Relaxed surfaces of LuFe3 (R-3m)

Miller indices refer to the conventional cell with roughly a = 5.1 Å, c = 24.2 Å. A slab's termination, or an adsorbate's site, needn't be the most stable one. Unless it was free, the lattice is the bulk crystal's, which may come from another functional.

A (0001) slab (36 Fe and 12 Lu atoms, net moment 83.9 μB), relaxed in r2SCAN:
48
Lattice="5.0974 0 0 0 8.8289 0 0 0 31.2821" pbc="T T F"
Fe 0 8.81 7.816
Lu 2.549 1.511 8.163
Lu 0 5.846 8.176
Fe 0 1.492 9.637
Fe 1.266 3.692 9.694
Fe 3.832 3.692 9.694
Fe 2.549 5.887 9.67
Fe 1.282 8.074 9.654
Fe 3.816 8.074 9.654
Fe 0 0.005 11.63
Lu 2.549 1.468 11.612
Fe 0 2.954 11.621
Fe 2.549 4.419 11.632
Lu 0 5.89 11.605
Fe 2.549 7.334 11.622
Fe 0 1.473 13.59
Fe 1.276 3.677 13.594
Fe 3.822 3.677 13.594
Fe 2.549 5.886 13.6
Fe 1.279 8.096 13.587
Fe 3.819 8.096 13.587
Lu 2.549 1.47 15.055
Lu 0 5.887 15.053
Fe 0 2.944 15.637
Fe 2.549 7.356 15.645
Lu 0 0.001 16.227
Lu 2.549 4.413 16.229
Fe 1.27 2.205 17.695
Fe 3.827 2.205 17.695
Fe 0 4.414 17.682
Fe 1.273 6.624 17.688
Fe 3.824 6.624 17.688
Fe 2.549 8.827 17.692
Fe 0 5.881 19.65
Lu 0 0.004 19.67
Fe 2.549 1.466 19.652
Fe 0 2.966 19.66
Lu 2.549 4.41 19.677
Fe 2.549 7.346 19.661
Fe 1.267 2.226 21.628
Fe 3.83 2.226 21.628
Fe 0 4.414 21.612
Fe 1.283 6.608 21.588
Fe 3.814 6.608 21.588
Fe 2.549 8.809 21.645
Lu 2.549 4.454 23.106
Lu 0 8.79 23.119
Fe 2.549 1.491 23.466

A (0001) slab (18 Fe and 6 Lu atoms, net moment 42 μB), relaxed in r2SCAN with the first 9 atoms held:
24
Lattice="5.0974 0 0 -2.5487 4.4144 0 0 0 30.7006" pbc="T T F"
Fe 0 1.474 13.587
Fe -1.272 3.678 13.587
Fe 1.272 3.678 13.587
Lu 2.549 1.471 15.06
Fe 0 2.943 15.641
Lu 0 0 16.222
Fe -1.272 2.208 17.695
Fe 1.272 2.208 17.695
Fe 0 4.412 17.695
Fe 0 0 7.805
Lu 2.549 1.471 8.129
Fe 0 1.479 9.653
Fe -1.268 3.675 9.653
Fe 1.268 3.675 9.653
Fe 0 0 11.633
Lu 2.549 1.471 11.61
Fe 0 2.943 11.617
Lu 0 0 19.676
Fe 2.549 1.471 19.66
Fe 0 2.943 19.67
Fe 2.549 0.001 21.608
Fe 1.275 2.207 21.608
Fe 3.822 2.207 21.608
Lu 0 0 23.076

A (10-11) slab (54 Fe and 18 Lu atoms, net moment 125.3 μB), relaxed in r2SCAN:
72
Lattice="5.0974 0 0 0 16.3098 0 0 0 28.2659" pbc="T T F"
Lu 0 0 7.9
Fe 0 6.156 8.117
Fe 2.549 14.437 8.094
Lu 2.549 4.605 8.229
Lu 0 12.825 8.157
Fe 0 8.421 9.069
Fe 2.549 0.277 9.231
Fe 1.281 2.314 9.549
Fe 3.817 2.314 9.549
Fe 1.245 10.528 9.508
Fe 3.852 10.528 9.508
Fe 0 4.438 9.801
Fe 2.549 12.628 9.797
Fe 1.284 6.564 10.079
Fe 3.813 6.564 10.079
Fe 1.239 14.729 10.107
Fe 3.859 14.729 10.107
Fe 2.549 8.653 10.377
Fe 0 0.532 10.582
Lu 0 12.332 11.342
Lu 2.549 4.165 11.355
Fe 2.549 10.875 11.584
Fe 0 2.759 11.663
Lu 0 8.959 11.911
Lu 2.549 0.81 12.031
Fe 2.549 7.047 12.263
Fe 0 15.166 12.339
Lu 0 5.594 12.572
Lu 2.549 13.741 12.576
Fe 0 1.083 13.446
Fe 2.549 9.226 13.363
Fe 1.281 3.132 13.819
Fe 3.817 3.132 13.819
Fe 1.279 11.28 13.779
Fe 3.818 11.28 13.779
Fe 2.549 5.272 14.133
Fe 0 13.427 14.133
Fe 1.281 7.413 14.447
Fe 3.817 7.413 14.447
Fe 1.279 15.574 14.487
Fe 3.818 15.574 14.487
Fe 0 9.462 14.82
Fe 2.549 1.319 14.903
Lu 0 4.95 15.694
Lu 2.549 13.113 15.69
Fe 0 11.688 15.927
Fe 2.549 3.497 16.003
Lu 2.549 9.734 16.235
Lu 0 1.585 16.355
Fe 0 7.785 16.603
Fe 2.549 15.979 16.682
Lu 2.549 6.38 16.911
Lu 0 14.522 16.924
Fe 0 10.012 17.683
Fe 2.549 1.892 17.889
Fe 1.284 3.98 18.186
Fe 3.813 3.98 18.186
Fe 1.239 12.126 18.159
Fe 3.859 12.126 18.159
Fe 0 6.107 18.465
Fe 2.549 14.226 18.469
Fe 1.281 8.231 18.717
Fe 3.817 8.231 18.717
Fe 1.245 0.017 18.758
Fe 3.852 0.017 18.758
Fe 2.549 10.268 19.035
Fe 0 2.123 19.197
Lu 2.549 5.939 20.037
Fe 0 4.389 20.149
Lu 0 14.029 20.109
Fe 2.549 12.417 20.172
Lu 0 10.544 20.365

A (01-12) slab (27 Fe and 9 Lu atoms, net moment 63.6 μB), relaxed in r2SCAN:
36
Lattice="5.0974 0 0 0 8.5439 0 0 0 26.3226" pbc="T T F"
Fe 2.549 0.409 7.738
Fe 1.276 2.512 7.746
Fe 3.822 2.512 7.746
Lu 0 5.326 7.733
Fe 2.549 6.667 8.46
Fe 2.549 4.246 8.989
Lu 0 0.015 9.112
Fe 2.549 1.819 9.71
Lu 0 3.229 10.192
Fe 1.237 5.919 10.335
Fe 3.86 5.919 10.335
Fe 2.549 8.031 10.448
Fe 1.269 1.083 11.787
Fe 3.828 1.083 11.787
Fe 0 7.504 11.794
Lu 2.549 3.815 11.972
Fe 0 5.178 12.473
Fe 0 2.751 13.161
Lu 2.549 7.023 13.161
Fe 0 0.325 13.849
Lu 2.549 1.687 14.351
Fe 1.269 4.42 14.535
Fe 3.828 4.42 14.535
Fe 0 6.543 14.528
Fe 2.549 6.016 15.874
Fe 1.237 8.128 15.987
Fe 3.86 8.128 15.987
Lu 0 2.274 16.131
Fe 2.549 3.683 16.612
Lu 0 5.488 17.21
Fe 2.549 1.256 17.333
Fe 2.549 7.38 17.863
Lu 0 0.177 18.59
Fe 1.276 2.991 18.577
Fe 3.822 2.991 18.577
Fe 2.549 5.094 18.584

A (02-21) slab (45 Fe and 15 Lu atoms, net moment 106.3 μB), relaxed in r2SCAN with the first 19 atoms held:
60
Lattice="5.0974 0 0 -2.5487 16.1094 0 0 0 25.8627" pbc="T T F"
Fe 0 1.546 11.093
Fe -1.276 9.6 11.097
Fe 1.276 9.6 11.097
Lu 2.549 3.012 11.23
Fe 2.549 7.574 11.649
Fe 2.549 11.578 12.016
Fe 2.549 15.582 12.383
Lu 0 4.035 12.802
Fe 2.549 5.501 12.939
Fe -1.276 13.556 12.935
Fe 1.276 13.556 12.935
Lu 0 7.45 13.115
Fe 1.276 1.344 13.295
Fe 3.821 1.344 13.295
Fe 2.549 9.399 13.291
Lu 0 10.865 13.428
Fe 0 15.427 13.847
Fe 2.549 3.322 14.214
Fe 2.549 7.325 14.581
Fe 0 11.971 7.807
Fe 0 15.964 8.03
Lu 2.549 4.316 8.295
Fe 0 5.909 8.644
Fe -1.234 13.931 8.658
Fe 1.234 13.931 8.658
Lu 2.549 7.799 8.885
Fe 1.303 1.738 8.981
Fe 3.794 1.738 8.981
Fe 0 9.798 9.003
Lu 2.549 11.282 8.951
Fe 2.549 15.84 9.369
Fe 0 3.707 9.815
Fe 0 7.696 10.258
Lu 0 12.27 10.629
Fe 1.309 5.651 10.669
Fe 3.788 5.651 10.669
Fe 2.549 13.745 10.735
Lu 0 15.707 10.91
Lu 2.549 11.883 14.986
Fe 0 13.341 15.129
Fe 1.308 5.26 15.192
Fe 3.79 5.26 15.192
Lu 2.549 15.293 15.289
Fe 2.549 1.162 15.526
Lu 0 2.608 15.615
Fe -1.311 9.249 15.557
Fe 1.311 9.249 15.557
Fe 0 7.202 15.958
Fe 0 11.18 16.415
Fe 0 15.16 16.836
Fe 0 5.206 17.226
Fe -1.298 13.138 17.217
Fe 1.298 13.138 17.217
Lu 2.549 3.651 17.287
Lu 2.549 7.119 17.328
Fe 1.23 0.912 17.598
Fe 3.867 0.912 17.598
Fe 0 8.987 17.575
Lu 2.549 10.597 17.92
Fe 2.549 15.018 18.142
